Relaxed point defects in Nb5B6 (Cmmm)

Each is one defect in a periodic cell, named by the atoms that it adds and removes. Nearby atoms may have rearranged, and its site needn't be the most stable one. Unless it was free, the lattice is the bulk crystal's, which may come from another functional.

Sr in place of one B atom (B53Nb45Sr), relaxed in r2SCAN:
99
Lattice="9.4618 0 0 0 0 -9.9161 -4.7309 11.4011 0" pbc="T T T"
B 1.572 0.896 -8.257
B 7.89 0.896 -8.257
B 0 1.849 -8.27
B 3.15 1.865 -8.256
B 6.312 1.865 -8.256
Nb 4.731 6.945 -8.265
B 4.731 9.534 -8.265
B -3.159 10.501 -8.258
B 3.159 10.501 -8.258
B 4.731 0.918 -8.249
Nb 0 4.401 -8.244
Nb 3.174 4.407 -8.244
Nb 6.288 4.407 -8.244
B -1.596 9.574 -8.235
B 1.596 9.574 -8.235
B 0 10.546 -8.216
Nb -1.723 7.004 -8.058
Nb 1.723 7.004 -8.058
Nb 0 0.005 -6.608
Nb 3.147 0.006 -6.6
Nb 6.315 0.006 -6.6
Nb 1.572 2.596 -6.611
Nb 4.731 2.587 -6.604
Nb 7.89 2.596 -6.611
B -1.587 5.159 -6.592
B 1.587 5.159 -6.592
B 4.731 5.17 -6.582
B 0 6.198 -6.613
B 3.198 6.172 -6.559
B 6.264 6.172 -6.559
Nb -3.165 8.797 -6.602
Nb 0 8.808 -6.599
Nb 3.165 8.797 -6.602
B 1.572 0.903 -4.958
B 4.731 0.897 -4.958
B 7.89 0.903 -4.958
B 0 1.857 -4.958
B 3.152 1.859 -4.958
B 6.31 1.859 -4.958
Nb 0 4.423 -4.958
Nb 3.158 4.399 -4.958
Nb 6.304 4.399 -4.958
Nb -1.578 6.952 -4.958
Nb 1.578 6.952 -4.958
Nb 4.731 6.978 -4.958
B -1.584 9.549 -4.958
B 1.584 9.549 -4.958
B 4.731 9.544 -4.958
B -3.155 10.505 -4.958
B 0 10.501 -4.958
B 3.155 10.505 -4.958
B 3.198 6.172 -3.357
B 6.264 6.172 -3.357
Nb 0 0.005 -3.308
Nb 3.147 0.006 -3.317
Nb 6.315 0.006 -3.317
Nb 1.572 2.596 -3.305
Nb 4.731 2.587 -3.312
Nb 7.89 2.596 -3.305
B -1.587 5.159 -3.324
B 1.587 5.159 -3.324
B 4.731 5.17 -3.334
B 0 6.198 -3.303
Nb -3.165 8.797 -3.314
Nb 0 8.808 -3.317
Nb 3.165 8.797 -3.314
Nb -1.723 7.004 -1.858
Nb 1.723 7.004 -1.858
B 1.572 0.896 -1.659
B 4.731 0.918 -1.667
B 7.89 0.896 -1.659
B 3.15 1.865 -1.66
B 6.312 1.865 -1.66
Nb 0 4.401 -1.672
Nb 3.174 4.407 -1.672
Nb 6.288 4.407 -1.672
Nb 4.731 6.945 -1.651
B 4.731 9.534 -1.651
B -1.596 9.574 -1.681
B 1.596 9.574 -1.681
B -3.159 10.501 -1.658
B 0 10.546 -1.7
B 3.159 10.501 -1.658
B 0 1.849 -1.646
Nb 3.138 0.027 0
Nb 6.324 0.027 0
Nb 1.58 2.574 0
Nb 4.731 2.591 0
Nb 7.882 2.574 0
B -1.723 4.987 0
B 1.723 4.987 0
B 4.731 5.178 0
B 3.122 6.19 0
B 6.339 6.19 0
Sr 0 6.73 0
Nb -3.139 8.787 0
Nb 3.139 8.787 0
Nb 0 9.072 0
Nb 4.731 11.384 0

Be in place of one Nb atom (B54BeNb44), relaxed in r2SCAN:
99
Lattice="9.4618 0 0 0 0 -9.9161 -4.7309 11.4011 0" pbc="T T T"
Nb 3.151 0.004 -9.913
Nb 6.311 0.004 -9.913
Nb 1.557 2.616 -9.902
Nb 4.731 2.603 -9.907
Nb 7.905 2.616 -9.902
B -1.557 5.179 -9.91
B 1.557 5.179 -9.91
B 4.731 5.183 -9.912
B 0 6.177 -9.893
Nb 4.731 11.391 -9.911
B 1.571 0.9 -8.263
B 4.731 0.905 -8.263
B 7.891 0.9 -8.263
B 0 1.807 -8.263
B 3.145 1.866 -8.263
B 6.316 1.866 -8.263
Nb 3.116 4.43 -8.263
Nb 6.346 4.43 -8.263
Be 0 4.626 -8.263
Nb -1.557 6.94 -8.263
Nb 1.557 6.94 -8.263
Nb 4.731 6.957 -8.263
B -1.574 9.532 -8.263
B 1.574 9.532 -8.263
B 4.731 9.528 -8.263
B -3.151 10.49 -8.263
B 0 10.494 -8.263
B 3.151 10.49 -8.263
Nb 3.151 0.004 -6.614
Nb 6.311 0.004 -6.614
Nb 1.557 2.616 -6.625
Nb 4.731 2.603 -6.619
Nb 7.905 2.616 -6.625
B -1.557 5.179 -6.617
B 1.557 5.179 -6.617
B 4.731 5.183 -6.615
B 0 6.177 -6.634
B 3.148 6.21 -6.61
B 6.314 6.21 -6.61
Nb -3.15 8.79 -6.612
Nb 0 8.798 -6.605
Nb 3.15 8.79 -6.612
Nb 4.731 11.391 -6.616
B 1.575 0.912 -4.969
B 4.731 0.911 -4.963
B 7.887 0.912 -4.969
B 0 1.868 -4.955
B 3.146 1.87 -4.972
B 6.316 1.87 -4.972
Nb 3.153 4.436 -4.96
Nb 6.309 4.436 -4.96
Nb -1.571 6.966 -4.964
Nb 1.571 6.966 -4.964
Nb 4.731 6.968 -4.956
B -1.577 9.541 -4.959
B 1.577 9.541 -4.959
B 4.731 9.534 -4.963
B -3.153 10.498 -4.959
B 0 10.502 -4.962
B 3.153 10.498 -4.959
Nb 0 4.421 -4.943
Nb 3.155 0.008 -3.305
Nb 6.307 0.008 -3.305
Nb 1.579 2.601 -3.305
Nb 4.731 2.609 -3.305
Nb 7.883 2.601 -3.305
B -1.578 5.184 -3.305
B 1.578 5.184 -3.305
B 4.731 5.183 -3.305
B 0 6.216 -3.305
B 3.155 6.214 -3.305
B 6.307 6.214 -3.305
Nb -3.153 8.797 -3.305
Nb 0 8.802 -3.305
Nb 3.153 8.797 -3.305
Nb 4.731 11.395 -3.305
B 0 1.868 -1.656
Nb 0 4.421 -1.668
Nb 3.153 4.436 -1.651
Nb 6.309 4.436 -1.651
Nb 4.731 6.968 -1.654
B -1.577 9.541 -1.651
B 1.577 9.541 -1.651
B -3.153 10.498 -1.652
B 3.153 10.498 -1.652
B 1.575 0.912 -1.642
B 4.731 0.911 -1.648
B 7.887 0.912 -1.642
B 3.146 1.87 -1.639
B 6.316 1.87 -1.639
Nb -1.571 6.966 -1.646
Nb 1.571 6.966 -1.646
B 4.731 9.534 -1.648
B 0 10.502 -1.649
B 3.148 6.21 0
B 6.314 6.21 0
Nb -3.15 8.79 0.001
Nb 0 8.798 -0.006
Nb 3.15 8.79 0.001

Be in place of one B atom (B53BeNb45), relaxed in r2SCAN:
99
Lattice="9.4618 0 0 0 0 -9.9161 -4.7309 11.4011 0" pbc="T T T"
B 0 6.21 -9.914
B 1.578 0.903 -8.263
B 7.884 0.903 -8.263
B 4.731 0.965 -8.263
B 0 1.861 -8.263
B 3.153 1.877 -8.263
B 6.308 1.877 -8.263
Nb 0 4.429 -8.263
Nb 3.153 4.434 -8.263
Nb 6.309 4.434 -8.263
Nb -1.579 6.963 -8.263
Nb 1.579 6.963 -8.263
Nb 4.731 6.969 -8.263
B -1.621 9.502 -8.263
B 1.621 9.502 -8.263
B 4.731 9.539 -8.263
B -3.158 10.493 -8.263
Be 0 10.499 -8.263
B 3.158 10.493 -8.263
Nb 0 -0.001 -6.61
Nb 3.144 0.008 -6.604
Nb 6.318 0.008 -6.604
Nb 1.575 2.607 -6.611
Nb 4.731 2.615 -6.606
Nb 7.886 2.607 -6.611
B -1.577 5.183 -6.609
B 1.577 5.183 -6.609
B 4.731 5.187 -6.609
B 0 6.21 -6.613
B 3.154 6.216 -6.609
B 6.308 6.216 -6.609
Nb -3.16 8.793 -6.606
Nb 0 8.777 -6.599
Nb 3.16 8.793 -6.606
B 1.579 0.903 -4.959
B 4.731 0.905 -4.961
B 7.883 0.903 -4.959
B 0 1.862 -4.959
B 3.155 1.865 -4.957
B 6.307 1.865 -4.957
Nb 0 4.43 -4.957
Nb 3.153 4.432 -4.956
Nb 6.309 4.432 -4.956
Nb -1.577 6.969 -4.957
Nb 1.577 6.969 -4.957
Nb 4.731 6.968 -4.955
B -1.577 9.539 -4.961
B 1.577 9.539 -4.961
B 4.731 9.541 -4.953
B -3.155 10.497 -4.957
B 0 10.498 -4.968
B 3.155 10.497 -4.957
Nb 0 0.001 -3.305
Nb 3.155 0.001 -3.305
Nb 6.307 0.001 -3.305
Nb 1.576 2.604 -3.305
Nb 4.731 2.606 -3.305
Nb 7.885 2.604 -3.305
B -1.576 5.185 -3.305
B 1.576 5.185 -3.305
B 4.731 5.185 -3.305
B 0 6.216 -3.305
B 3.154 6.215 -3.305
B 6.308 6.215 -3.305
Nb -3.154 8.797 -3.305
Nb 0 8.8 -3.305
Nb 3.154 8.797 -3.305
B 1.579 0.903 -1.651
B 7.883 0.903 -1.651
B 0 1.862 -1.652
B 3.155 1.865 -1.654
B 6.307 1.865 -1.654
Nb 0 4.43 -1.654
Nb 3.153 4.432 -1.654
Nb 6.309 4.432 -1.654
Nb -1.577 6.969 -1.653
Nb 1.577 6.969 -1.653
Nb 4.731 6.968 -1.656
B 4.731 9.541 -1.658
B -3.155 10.497 -1.654
B 3.155 10.497 -1.654
B 4.731 0.905 -1.649
B -1.577 9.539 -1.65
B 1.577 9.539 -1.65
B 0 10.498 -1.642
Nb 0 -0.001 -0.001
Nb 3.144 0.008 -0.007
Nb 6.318 0.008 -0.007
Nb 1.575 2.607 0
Nb 4.731 2.615 -0.005
Nb 7.886 2.607 0
B -1.577 5.183 -0.002
B 1.577 5.183 -0.002
B 4.731 5.187 -0.001
B 3.154 6.216 -0.002
B 6.308 6.216 -0.002
Nb -3.16 8.793 -0.004
Nb 0 8.777 -0.011
Nb 3.16 8.793 -0.004
